Relaxed structures: R32 Ni3S2(10-11) on Pnma NiGe(011)

7 cells of Ni3S2(10-11) on 3 of NiGe(011), with [1-321] along [11-1]; the film is strained by −0.6% and −4.8% in the plane and +3.1% along its normal. The learned potential PET-MAD placed the film on the substrate, for up to three pairs of terminations. DFT then relaxed up to 6 Å on each side of the interface, with the rest of the substrate held and the rest of the film rigid, and the same atoms of each slab alone.

The interface (48 Ge, 111 Ni and 42 S atoms), relaxed in r2SCAN+rVV10:
201
Lattice="5.3152 6.7163 0 -10.6304 6.7163 0 0 0 36" pbc="T T F"
Ge -4.369 3.306 6.514
Ge 0.947 3.306 6.514
Ge -8.918 6.663 6.513
Ge -3.603 6.663 6.513
Ge 1.712 6.663 6.513
Ge -4.369 10.022 6.514
Ni -2.683 1.951 7.362
Ni -5.288 5.309 7.36
Ni 0.027 5.309 7.36
Ni -7.998 8.667 7.362
Ni -2.683 8.667 7.362
Ni -5.288 12.026 7.36
Ni 0.077 1.305 7.577
Ni -2.732 4.663 7.577
Ni 2.583 4.663 7.577
Ni -5.238 8.021 7.577
Ni 0.077 8.021 7.577
Ni -2.732 11.38 7.577
Ge -1.007 3.295 8.284
Ge -6.963 6.652 8.282
Ge -1.648 6.652 8.282
Ge 3.667 6.652 8.282
Ge -6.322 10.011 8.284
Ge -1.007 10.011 8.284
Ge -4.267 4.875 9.39
Ge 1.048 4.875 9.39
Ge -9.021 8.231 9.39
Ge -3.706 8.231 9.39
Ge 1.609 8.231 9.39
Ge -4.267 11.591 9.39
Ni -0.058 0.111 10.155
Ni -2.6 3.469 10.154
Ni 2.716 3.469 10.154
Ni -5.373 6.827 10.155
Ni -0.058 6.827 10.155
Ni -2.6 10.185 10.154
Ni 0.016 2.932 10.482
Ni -7.987 6.29 10.484
Ni -2.671 6.29 10.484
Ni 2.644 6.29 10.484
Ni -5.299 9.649 10.482
Ni 0.016 9.649 10.482
Ge -1.631 1.529 11.309
Ge -6.341 4.886 11.31
Ge -1.026 4.886 11.31
Ge -6.947 8.245 11.309
Ge -1.631 8.245 11.309
Ge -6.341 11.602 11.31
Ge -3.65 3.199 12.281
Ge 1.642 3.194 12.277
Ge -9.614 6.545 12.278
Ge -4.289 6.548 12.281
Ge 1.023 6.562 12.279
Ge -3.669 9.905 12.28
Ni -0.021 1.811 13.113
Ni -7.94 5.166 13.123
Ni 2.671 5.159 13.129
Ni -5.352 8.512 13.127
Ni 0.005 8.526 13.131
Ni -2.649 5.161 13.193
Ni -5.257 4.573 13.392
Ni 0.053 4.618 13.424
Ni -7.986 7.926 13.393
Ni -2.701 7.959 13.426
Ni 2.615 7.97 13.417
Ni -5.295 11.288 13.403
Ge -1.61 3.208 14.234
Ge -1.016 6.589 14.221
Ge 4.284 6.562 14.198
Ge -6.978 9.904 14.241
Ge -1.59 9.912 14.225
Ge -6.295 6.52 14.261
Ge 1.087 1.552 15.226
Ge -4.346 8.152 15.242
Ge -3.704 11.5 15.23
Ge 1.683 4.951 15.321
Ge -3.787 4.801 15.359
Ge 1.018 8.237 15.363
Ni -7.919 6.777 15.895
Ni 0.006 3.516 16.018
Ni -2.659 6.784 15.984
Ni -5.401 10.128 16.011
Ni 2.821 6.902 16.061
Ni -5.472 3.464 16.189
Ni -2.703 9.508 16.213
Ni -5.209 12.992 16.211
Ni -2.602 2.807 16.304
Ni 0.005 6.237 16.286
Ni -8.02 9.694 16.357
Ni -5.377 6.198 16.514
Ge -1.685 4.828 16.962
Ge -0.772 1.54 17.093
Ge 3.782 4.939 17.059
Ge -1.081 8.134 17.107
Ge -7.228 4.831 17.16
Ge -6.566 8.204 17.192
Ni -4.325 8.274 17.687
Ni -1.209 3.077 18.801
Ni -5.532 4.526 18.761
S -5.015 6.558 18.917
Ni -7.9 8.76 19.032
S 2.116 4.1 19.086
Ni 3.338 5.886 19.107
S -9.126 6.961 19.063
Ni -0.27 7.015 19.095
S -4.488 9.92 19.122
S -1.636 5.321 19.248
S 2.815 8.03 19.198
Ni -3.099 11.628 19.167
S -0.708 9.168 19.327
Ni -0.418 0.927 19.97
Ni -7.016 6.717 20.047
Ni 0.318 4.758 20.091
Ni -6.448 10.496 20.064
Ni -3.512 5.745 20.203
Ni -2.655 9.48 20.216
Ni 1.122 8.643 20.315
S -0.125 2.801 21.129
S 4.496 5.694 21.139
Ni 2.016 3.273 21.172
Ni -1.785 4.244 21.211
Ni -5.585 5.168 21.238
Ni -9.301 6.218 21.161
S 0.67 6.625 21.247
S -6.903 8.589 21.166
Ni -4.798 9.062 21.23
S -3.888 3.825 21.311
Ni 2.808 7.111 21.252
S -3.131 7.616 21.315
Ni -1.011 8.078 21.312
S -2.341 11.469 21.254
Ni -0.973 3.052 23.22
S 2.24 4.222 23.235
Ni 3.601 5.926 23.232
S -9.159 7.118 23.239
Ni -7.813 8.819 23.225
Ni -3.277 11.718 23.245
Ni -4.781 4.031 23.302
S -1.554 5.172 23.271
S -5.372 6.15 23.267
Ni -0.221 6.888 23.275
Ni -4.037 7.872 23.285
S 3.005 8.052 23.265
S -0.797 9.028 23.297
S -4.606 9.994 23.264
Ni -0.363 0.935 24.308
Ni 0.397 4.773 24.308
Ni -3.4 5.732 24.308
Ni -7.197 6.692 24.308
Ni 1.156 8.611 24.308
Ni -2.641 9.57 24.308
Ni -6.437 10.53 24.308
S -0.066 2.83 25.346
S -3.862 3.79 25.346
S 4.49 5.709 25.346
S 0.694 6.668 25.346
S -3.103 7.628 25.346
S -6.899 8.587 25.346
S -2.343 11.465 25.346
Ni 2.051 3.302 25.358
Ni -1.746 4.261 25.358
Ni -5.542 5.221 25.358
Ni -9.339 6.18 25.358
Ni 2.81 7.14 25.358
Ni -0.987 8.099 25.358
Ni -4.783 9.059 25.358
Ni -0.952 3.026 27.359
Ni -4.748 3.986 27.359
S 2.232 4.216 27.391
S -1.564 5.176 27.391
Ni 3.604 5.905 27.359
S -5.361 6.135 27.391
Ni -0.192 6.864 27.359
S -9.157 7.095 27.391
Ni -3.989 7.824 27.359
S 2.992 8.054 27.391
Ni -7.785 8.783 27.359
S -0.805 9.014 27.391
S -4.601 9.973 27.391
Ni -3.23 11.662 27.359
Ni -0.39 0.939 28.466
Ni 0.369 4.777 28.466
Ni -3.427 5.737 28.466
Ni -7.224 6.696 28.466
Ni 1.129 8.615 28.466
Ni -2.668 9.574 28.466
Ni -6.464 10.534 28.466
Ni 1.963 3.21 29.361
Ni -1.834 4.169 29.361
Ni -5.63 5.129 29.361
Ni -9.427 6.088 29.361
Ni 2.722 7.048 29.361
Ni -1.075 8.007 29.361
Ni -4.871 8.967 29.361
S -0.137 2.862 29.529
S -3.933 3.822 29.529
S 4.419 5.741 29.529
S 0.623 6.7 29.529
S -3.174 7.66 29.529
S -6.97 8.619 29.529
S -2.415 11.497 29.529

The strained slab of R32 Ni3S2(10-11) alone (63 Ni and 42 S atoms), relaxed in r2SCAN+rVV10:
105
Lattice="5.3152 6.7163 0 -10.6304 6.7163 0 0 0 24" pbc="T T F"
S 2.247 4.102 6.755
S -1.549 5.062 6.755
S -5.346 6.021 6.755
S -9.142 6.981 6.755
S 3.007 7.94 6.755
S -0.79 8.899 6.755
S -4.587 9.859 6.755
Ni -1.095 2.975 6.945
Ni -4.892 3.934 6.945
Ni 3.461 5.853 6.945
Ni -0.336 6.813 6.945
Ni -4.133 7.772 6.945
Ni -7.929 8.732 6.945
Ni -3.373 11.61 6.945
Ni -0.355 0.857 7.845
Ni 0.404 4.695 7.845
Ni -3.393 5.654 7.845
Ni -7.189 6.614 7.845
Ni 1.163 8.533 7.845
Ni -2.633 9.492 7.845
Ni -6.43 10.451 7.845
S -0.06 2.767 8.914
Ni 2.052 3.271 8.949
S -3.857 3.726 8.914
Ni -1.745 4.23 8.949
Ni -5.541 5.19 8.949
Ni -9.338 6.149 8.949
S 0.699 6.605 8.914
Ni 2.811 7.109 8.949
S -3.097 7.564 8.914
Ni -0.985 8.068 8.949
S -6.894 8.524 8.914
Ni -4.782 9.028 8.949
S -2.338 11.402 8.914
S -6.135 12.361 8.914
Ni -0.973 3.013 10.948
Ni -4.77 3.973 10.948
Ni 3.583 5.892 10.948
Ni -0.214 6.851 10.948
Ni -4.011 7.811 10.948
Ni -7.807 8.77 10.948
Ni -3.251 11.648 10.948
S 2.243 4.18 10.96
S -1.554 5.139 10.96
S -5.35 6.099 10.96
S -9.147 7.058 10.96
S 3.002 8.018 10.96
S -0.794 8.977 10.96
S -4.591 9.937 10.96
Ni -0.355 0.884 12.002
Ni 0.405 4.721 12.002
Ni -3.392 5.681 12.002
Ni -7.189 6.641 12.002
Ni 1.164 8.559 12.002
Ni -2.633 9.519 12.002
Ni -6.429 10.478 12.002
S -0.058 2.779 13.04
S -3.854 3.738 13.04
S 0.702 6.617 13.04
S -3.095 7.576 13.04
S -6.891 8.536 13.04
S -2.335 11.414 13.04
S -6.132 12.373 13.04
Ni 2.059 3.25 13.052
Ni -1.738 4.21 13.052
Ni -5.534 5.169 13.052
Ni -9.331 6.129 13.052
Ni 2.818 7.088 13.052
Ni -0.978 8.048 13.052
Ni -4.775 9.007 13.052
Ni -0.944 2.975 15.053
Ni -4.74 3.934 15.053
S 2.24 4.165 15.085
S -1.556 5.124 15.085
Ni 3.612 5.853 15.053
S -5.353 6.084 15.085
Ni -0.184 6.813 15.053
S -9.149 7.043 15.085
Ni -3.981 7.772 15.053
S 3 8.003 15.085
Ni -7.777 8.732 15.053
S -0.797 8.962 15.085
S -4.593 9.922 15.085
Ni -3.221 11.61 15.053
Ni -0.382 0.888 16.16
Ni 0.377 4.726 16.16
Ni -3.419 5.685 16.16
Ni -7.216 6.644 16.16
Ni 1.137 8.563 16.16
Ni -2.66 9.523 16.16
Ni -6.456 10.482 16.16
Ni 1.971 3.159 17.055
Ni -1.826 4.118 17.055
Ni -5.622 5.077 17.055
Ni -9.419 6.037 17.055
Ni 2.73 6.996 17.055
Ni -1.067 7.956 17.055
Ni -4.863 8.915 17.055
S -0.128 2.811 17.224
S -3.925 3.77 17.224
S 4.427 5.689 17.224
S 0.631 6.649 17.224
S -3.166 7.608 17.224
S -6.962 8.568 17.224
S -2.406 11.446 17.224
